Relaxed structures: Im-3m Ta(110) on C2/c SrGa4O7(110)

12 cells of Ta(110) on 2 of SrGa4O7(110), with [1-1-1] along [001]; the film is strained by +1.8% and −3.3% in the plane and +0.7% along its normal. The learned potential PET-MAD placed the film on the substrate, for up to three pairs of terminations. DFT then relaxed up to 6 Å on each side of the interface, with the rest of the substrate held and the rest of the film rigid, and the same atoms of each slab alone.

The interface (Ga48O84Sr12Ta60), relaxed in r2SCAN+rVV10:
204
Lattice="5.7054 0 0 2.0607 15.8983 0 0 0 46.08" pbc="T T F"
O 3.195 6.52 6.707
O 7.078 14.469 6.707
O 2.529 2.22 7.265
Ga 4.669 5.745 7.264
O 6.412 10.169 7.265
Ga 2.847 13.694 7.264
O 5.959 6.934 7.495
O 4.137 14.883 7.495
Sr 0.565 1.06 7.551
Sr 4.448 9.009 7.551
O 4.756 4.141 8.058
Ga 1.947 6.577 8.071
O 2.934 12.09 8.058
Ga 5.83 14.526 8.071
Ga 3.015 3.324 8.52
Ga 6.898 11.273 8.52
O 1.885 4.855 8.862
O 5.768 12.804 8.862
O 2.74 7.88 9.067
O 6.623 15.83 9.067
Ga 5.981 4.125 9.52
Ga 4.159 12.074 9.52
O 0.599 2.353 9.702
O 4.482 10.303 9.702
O 3.471 2.747 10.216
O 1.649 10.697 10.216
Ga 3.882 0.977 10.367
Ga 2.06 8.927 10.367
O 5.299 5.146 10.825
O 3.477 13.095 10.825
O 2.228 0.22 10.89
O 6.111 8.169 10.89
Ga 1.033 1.594 11.3
Ga 4.916 9.543 11.3
O 5.073 0.902 11.829
Ga 6.008 6.524 11.76
O 3.25 8.851 11.829
Ga 4.186 14.473 11.76
Sr 3.487 4.218 12.279
Sr 1.665 12.167 12.279
O 1.963 6.194 12.458
O 5.846 14.143 12.458
O 1.678 2.572 12.662
O 5.561 10.521 12.662
Ga 3.156 7.468 13.087
Ga 7.039 15.417 13.087
O 4.816 6.7 13.17
O 2.993 14.649 13.17
O 5.011 3.738 14.205
O 3.189 11.687 14.205
Ga 0.966 2.971 14.287
Ga 4.849 10.92 14.287
O 2.443 7.866 14.712
O 6.326 15.815 14.712
O 2.158 4.244 14.916
O 6.041 12.193 14.916
Sr 6.34 6.221 15.095
Sr 4.517 14.17 15.095
O 0.871 1.587 15.546
O 4.754 9.537 15.546
Ga 3.818 3.914 15.614
Ga 1.996 11.864 15.614
Ga 4.911 0.877 16.091
Ga 3.089 8.827 16.091
O 3.724 2.271 16.507
O 4.531 5.318 16.524
O 1.901 10.22 16.507
O 2.709 13.268 16.524
Ga 2.058 1.523 16.999
Ga 5.941 9.472 16.999
O 6.34 7.697 17.172
O 4.517 15.646 17.172
O 5.309 0.131 17.711
O 3.487 8.081 17.711
Ga 3.885 6.306 17.884
Ga 2.063 14.255 17.884
O 1.413 2.51 18.359
O 2.22 5.557 18.375
O 5.296 10.459 18.359
O 6.103 13.506 18.375
Ga 1.033 6.951 18.791
Ga 4.916 14.9 18.791
Ga 2.125 3.914 19.269
O 5.073 6.241 19.337
Ga 6.008 11.864 19.269
O 3.25 14.19 19.337
Sr 5.309 1.608 19.787
Sr 3.487 9.557 19.787
O 3.785 3.584 19.967
O 1.963 11.534 19.967
O 1.678 7.912 20.171
O 5.561 15.861 20.171
Ga 4.978 4.858 20.596
Ga 3.155 12.807 20.596
O 0.933 4.09 20.678
O 4.816 12.039 20.678
O 1.128 1.129 21.713
O 5.011 9.078 21.713
Ga 2.788 0.361 21.796
Ga 6.671 8.31 21.796
O 4.265 5.256 22.221
O 2.443 13.206 22.221
O 3.981 1.635 22.424
O 2.158 9.584 22.424
Sr 2.457 3.611 22.604
Sr 6.34 11.56 22.604
Ga 5.623 1.265 23.105
O 6.597 6.944 23.053
Ga 3.828 9.286 23.119
O 4.832 14.886 23.078
Ga 4.926 6.246 23.55
Ga 3.123 14.207 23.566
O 0.524 2.761 23.908
O 3.751 7.637 23.984
O 4.479 10.764 23.952
O 7.598 15.562 24.076
Ga 2.086 6.929 24.507
O 2.464 5.166 24.728
Ga 5.807 14.881 24.727
O 5.299 5.441 25.131
O 3.952 13.476 25.056
Ga 5.585 3.662 25.303
Ga 3.958 11.661 25.43
O 6.838 13.638 25.59
O 2.894 0.199 25.8
O 1.41 8.006 25.798
O 2.292 11.081 26.03
O 3.97 3.05 26.081
Ga 2.732 4.443 26.386
O 1.166 3.428 26.609
Ga 2.292 9.295 26.729
O 5.178 11.443 26.792
Ga 6.778 12.293 26.811
Sr 2.962 15.031 26.801
Ga 3.558 1.44 26.945
O 4.056 8.926 26.889
Sr 5.271 6.903 27.017
O 5.158 0.896 27.698
O 3.231 5.581 27.721
Ga 0.48 2.578 28.147
Ga 4.903 10.062 28.112
O 1.307 9.707 28.253
O 2.356 1.695 28.383
O 7.283 12.884 28.531
Ta 3.276 5.729 29.716
Ta 4.777 0.509 29.902
Ta 1.931 11.14 29.963
Ta 5.83 13.778 29.988
Ta 1.881 0.39 30.102
Ta 2.456 3.163 30.088
Ta 1.152 8.487 30.054
Ta 2.988 13.726 30.087
Ta 4.014 8.436 30.237
Ta 6.162 5.877 30.27
Ta 5.263 3.323 30.378
Ta 4.733 11.247 30.405
Ta 0.68 1.81 32.421
Ta 3.524 1.833 32.369
Ta 2.233 7.133 32.37
Ta 5.085 7.165 32.446
Ta 3.031 9.824 32.417
Ta 5.927 9.781 32.432
Ta 6.748 12.46 32.375
Ta 4.805 15.077 32.434
Ta 7.642 15.09 32.385
Ta 1.445 4.481 32.461
Ta 4.248 4.549 32.505
Ta 3.872 12.512 32.523
Ta 1.646 0.524 34.772
Ta 4.498 0.524 34.772
Ta 2.465 3.173 34.772
Ta 5.317 3.173 34.772
Ta 3.284 5.823 34.772
Ta 6.136 5.823 34.772
Ta 1.25 8.473 34.772
Ta 4.102 8.473 34.772
Ta 2.069 11.123 34.772
Ta 4.921 11.123 34.772
Ta 2.887 13.772 34.772
Ta 5.74 13.772 34.772
Ta 0.632 1.851 37.145
Ta 3.484 1.851 37.145
Ta 1.451 4.501 37.145
Ta 4.303 4.501 37.145
Ta 2.269 7.15 37.145
Ta 5.122 7.15 37.145
Ta 3.088 9.8 37.145
Ta 5.941 9.8 37.145
Ta 3.907 12.45 37.145
Ta 6.76 12.45 37.145
Ta 4.726 15.1 37.145
Ta 7.579 15.1 37.145
Ta 1.652 0.529 39.362
Ta 4.504 0.529 39.362
Ta 2.47 3.178 39.362
Ta 5.323 3.178 39.362
Ta 3.289 5.828 39.362
Ta 6.142 5.828 39.362
Ta 1.256 8.478 39.362
Ta 4.108 8.478 39.362
Ta 2.074 11.128 39.362
Ta 4.927 11.128 39.362
Ta 2.893 13.777 39.362
Ta 5.746 13.777 39.362

The strained slab of Im-3m Ta(110) alone (Ta60), relaxed in r2SCAN+rVV10:
60
Lattice="5.7054 0 0 2.0607 15.8983 0 0 0 22.4" pbc="T T F"
Ta 1.649 0.543 6.61
Ta 4.501 0.543 6.61
Ta 2.467 3.193 6.61
Ta 5.32 3.193 6.61
Ta 3.286 5.842 6.61
Ta 6.139 5.842 6.61
Ta 1.253 8.492 6.61
Ta 4.105 8.492 6.61
Ta 2.071 11.142 6.61
Ta 4.924 11.142 6.61
Ta 2.89 13.792 6.61
Ta 5.743 13.791 6.61
Ta 0.631 1.868 8.858
Ta 3.484 1.867 8.858
Ta 1.45 4.517 8.858
Ta 4.303 4.517 8.858
Ta 2.269 7.167 8.858
Ta 5.122 7.167 8.858
Ta 3.088 9.817 8.858
Ta 5.941 9.817 8.858
Ta 3.907 12.466 8.858
Ta 6.759 12.466 8.858
Ta 4.726 15.116 8.858
Ta 7.578 15.116 8.858
Ta 1.647 0.542 11.201
Ta 4.5 0.542 11.201
Ta 2.466 3.191 11.201
Ta 5.319 3.191 11.201
Ta 3.285 5.841 11.201
Ta 6.138 5.841 11.201
Ta 1.251 8.491 11.201
Ta 4.104 8.491 11.201
Ta 2.07 11.141 11.201
Ta 4.923 11.141 11.201
Ta 2.889 13.79 11.201
Ta 5.742 13.79 11.201
Ta 0.633 1.869 13.574
Ta 3.486 1.869 13.574
Ta 1.452 4.519 13.574
Ta 4.305 4.519 13.574
Ta 2.271 7.169 13.574
Ta 5.124 7.169 13.574
Ta 3.09 9.818 13.574
Ta 5.943 9.818 13.574
Ta 3.909 12.468 13.574
Ta 6.762 12.468 13.574
Ta 4.728 15.118 13.574
Ta 7.58 15.118 13.574
Ta 1.653 0.547 15.791
Ta 4.506 0.547 15.791
Ta 2.472 3.197 15.791
Ta 5.325 3.197 15.791
Ta 3.291 5.846 15.791
Ta 6.144 5.846 15.791
Ta 1.257 8.496 15.791
Ta 4.11 8.496 15.791
Ta 2.076 11.146 15.791
Ta 4.929 11.146 15.791
Ta 2.895 13.795 15.791
Ta 5.748 13.795 15.791
